Relaxed crystal structures

CsNaCuSb (Pbcm), relaxed in r2SCAN:
{"group": "Pbcm", "cell": {"a": 10.95, "b": 7.538, "c": 6.272}, "sites": [["Cs", "4d", 0.398, 0.943, 0.25], ["Na", "4d", 0.0637, 0.8935, 0.25], ["Cu", "4c", 0.1908, 0.25, 0], ["Sb", "4d", 0.2131, 0.505, 0.25]]}

Cs2CuSb (C2/m), relaxed in r2SCAN:
{"group": "C2/m", "cell": {"a": 15.536, "b": 14.655, "c": 7.8, "beta": 130.62}, "sites": [["Cs", "4i", 0.1363, 0, 0.4473], ["Cs", "4i", 0.5061, 0, 0.2551], ["Cs", "8j", 0.3292, 0.2515, 0.3234], ["Cu", "8j", 0.0835, 0.128, 0.0001], ["Sb", "4i", 0.2044, 0, 0.0424], ["Sb", "4g", 0, 0.2749, 0]]}

Cs2CuSb (P42/m), relaxed in r2SCAN:
{"group": "P4_2/m", "cell": {"a": 7.434, "c": 11.969}, "sites": [["Cs", "8k", 0.7037, 0.2265, 0.1627], ["Cu", "2a", 0, 0, 0], ["Cu", "2c", 0, 0.5, 0], ["Sb", "4j", 0.2249, 0.2518, 0]]}
